Relaxed crystal structures

PbCu2HgTeSe3 (Cm), relaxed in r2SCAN+rVV10:
{"group": "Cm", "cell": {"a": 8.418, "b": 8.455, "c": 7.277, "beta": 125.34}, "sites": [["Cu", "4b", 0, 0.2366, 0], ["Hg", "2a", 0.4882, 0, 0.4792], ["Pb", "2a", 0.9739, 0, 0.4826], ["Te", "2a", 0.3935, 0, 0.7879], ["Se", "2a", 0.8788, 0, 0.7822], ["Se", "4b", 0.3489, 0.2466, 0.1972]]}

Ag2HgSnTeSe3 (P1), relaxed in r2SCAN+rVV10:
{"group": "P1", "cell": {"a": 6.047, "b": 6.315, "c": 7.38, "alpha": 116.01, "beta": 113.91, "gamma": 89.82}, "sites": [["Ag", "1a", 0, 0, 0], ["Ag", "1a", 0.1414, 0.8219, 0.5807], ["Hg", "1a", 0.6411, 0.2062, 0.4926], ["Sn", "1a", 0.4704, 0.5124, 0.0225], ["Te", "1a", 0.3196, 0.4408, 0.303], ["Se", "1a", 0.8252, 0.8829, 0.2499], ["Se", "1a", 0.0728, 0.5805, 0.7658], ["Se", "1a", 0.5745, 0.1217, 0.7896]]}
